Relaxed surfaces of Ni2VAl (Fm-3m)

Miller indices refer to the conventional cell with roughly a = 5.7 Å. A slab's termination, or an adsorbate's site, needn't be the most stable one. Unless it was free, the lattice is the bulk crystal's, which may come from another functional.

A (110) slab (7 Al, 14 Ni and 7 V atoms), relaxed in PBEsol:
28
Lattice="4.0528 0 0 0 5.7316 0 0 0 26.7185" pbc="T T F"
Al 0 2.866 7.195
V 0 0 7.304
Ni 2.026 1.386 7.431
Ni 2.026 4.346 7.431
Ni 0 1.416 9.231
Ni 0 4.316 9.231
V 2.026 2.866 9.275
Al 2.026 0 9.38
V 0 0 11.328
Al 0 2.866 11.297
Ni 2.026 1.444 11.369
Ni 2.026 4.287 11.369
Al 2.026 0 13.359
Ni 0 1.447 13.359
V 2.026 2.866 13.359
Ni 0 4.285 13.359
Ni 2.026 1.444 15.349
Ni 2.026 4.287 15.349
V 0 0 15.391
Al 0 2.866 15.421
Al 2.026 0 17.339
V 2.026 2.866 17.444
Ni 0 1.416 17.488
Ni 0 4.316 17.488
Ni 2.026 1.386 19.287
Ni 2.026 4.346 19.287
V 0 0 19.414
Al 0 2.866 19.524

A (331) slab (16 Al, 32 Ni and 16 V atoms), relaxed in PBEsol:
64
Lattice="8.1057 0 0 2.0264 8.833 0 0 0 25.0793" pbc="T T F"
Al 4.041 2.703 7.478
Ni 2.046 1.284 7.829
Ni 6.03 1.281 7.842
V 4.036 0.048 8.032
V 8.095 0.025 8.043
Al 2.008 6.007 8.44
Ni 4.03 7.504 8.419
Ni 8.108 7.495 8.425
Al 6.072 6.056 8.55
Ni 4.043 4.718 8.959
Ni 8.086 4.673 9.033
Ni 8.092 2.064 9.16
V 2.042 3.254 9.191
V 6.041 3.262 9.201
Ni 4.039 1.751 9.806
Al 1.944 0.492 10.006
Al 6.146 0.5 10.023
Ni 2.021 7.782 10.164
Ni 6.077 7.954 10.226
V 4.066 6.522 10.534
V 8.084 6.506 10.531
Ni 2.014 5.154 10.793
Ni 6.086 5.071 10.937
Al 8.104 3.636 11.173
Al 4.036 3.765 11.216
Ni 2.074 2.35 11.578
Ni 6.001 2.384 11.604
V 8.103 0.923 11.833
V 4.047 0.883 11.965
Ni 4.038 8.307 12.244
Ni 8.113 8.419 12.316
Al 1.998 6.974 12.528
Al 6.108 6.973 12.551
Ni 8.098 5.528 12.764
Ni 4.068 5.64 12.835
V 2.032 4.231 13.115
V 6.082 4.19 13.247
Ni 8.184 2.73 13.475
Ni 4.005 2.764 13.501
Al 2.043 1.349 13.863
Al 6.081 1.478 13.906
Ni 8.099 0.043 14.142
Ni 6.092 8.793 14.287
V 4.04 7.425 14.545
V 8.127 7.441 14.548
Ni 2.029 5.992 14.853
Ni 6.085 6.164 14.915
Al 4.135 4.622 15.074
Al 8.039 4.614 15.057
Ni 2.04 3.362 15.273
V 4.038 1.86 15.888
V 8.144 1.852 15.879
Ni 6.093 3.05 15.919
Ni 6.099 0.44 16.046
Ni 2.037 0.396 16.12
Al 2.034 7.89 16.53
Al 6.098 7.939 16.64
Ni 4.076 6.443 16.66
Ni 8.104 6.452 16.654
V 2.043 5.066 17.048
V 6.09 5.088 17.036
Ni 4.033 3.83 17.25
Ni 8.155 3.833 17.237
Al 2.038 2.411 17.601

A (111) slab (10 Al, 20 Ni and 10 V atoms), relaxed in PBEsol:
40
Lattice="4.0528 0 0 0 7.0197 0 0 0 31.1056" pbc="T T F"
Al 0 2.344 7.471
Ni 2.026 1.224 8.313
Ni 0 4.663 8.292
V 2.026 3.518 8.859
V 0 7.014 8.924
Ni 2.026 5.86 9.436
Ni 0 2.256 9.933
Al 2.026 1.094 10.649
Al 0 4.69 10.603
Ni 2.026 3.47 11.357
Ni 0 7.017 11.469
V 2.026 5.821 12.182
V 0 2.349 12.274
Ni 2.026 1.15 13.099
Ni 0 4.714 13.087
Al 0 0.004 13.913
Al 2.026 3.512 13.891
Ni 0 2.35 14.734
Ni 2.026 5.845 14.688
V 2.026 1.17 15.553
V 0 4.68 15.553
Ni 2.026 3.515 16.418
Ni 0 7.01 16.372
Al 0 2.336 17.192
Al 2.026 5.848 17.214
Ni 2.026 1.19 18.007
Ni 0 4.646 18.019
V 0 7.011 18.832
V 2.026 3.539 18.923
Ni 0 2.342 19.637
Ni 2.026 5.889 19.749
Al 2.026 1.245 20.457
Al 0 4.669 20.502
Ni 0 0.084 21.173
Ni 2.026 3.5 21.67
V 0 2.345 22.182
V 2.026 5.841 22.247
Ni 2.026 1.116 22.793
Ni 0 4.697 22.814
Al 0 7.016 23.635

A (211) slab (9 Al, 18 Ni and 9 V atoms), relaxed in PBEsol:
36
Lattice="4.0528 0 0 0 9.9274 0 0 0 23.9196" pbc="T T F"
Al 0 5.008 7.362
Ni 0 2.543 7.514
Ni 0 7.447 7.513
V 0 9.886 7.512
Ni 2.026 8.922 8.186
Al 2.026 1.577 8.354
V 2.026 6.544 8.392
Ni 2.026 4.108 8.496
V 0 3.293 9.601
Ni 0 0.844 9.691
Al 0 8.259 9.672
Ni 0 5.752 9.754
Ni 2.026 7.369 10.747
V 2.026 9.887 10.698
Ni 2.026 2.438 10.762
Al 2.026 4.911 10.834
Al 0 1.655 11.96
Ni 0 4.103 11.964
V 0 6.618 11.96
Ni 0 9.134 11.956
Al 2.026 8.326 13.086
Ni 2.026 0.871 13.157
V 2.026 3.35 13.222
Ni 2.026 5.868 13.173
Ni 0 2.465 14.228
Al 0 4.978 14.248
Ni 0 7.485 14.166
V 0 0.016 14.319
Ni 2.026 9.129 15.423
V 2.026 6.692 15.528
Al 2.026 1.732 15.566
Ni 2.026 4.314 15.733
Ni 0 0.767 16.405
V 0 3.35 16.408
Ni 0 5.789 16.406
Al 0 8.228 16.558
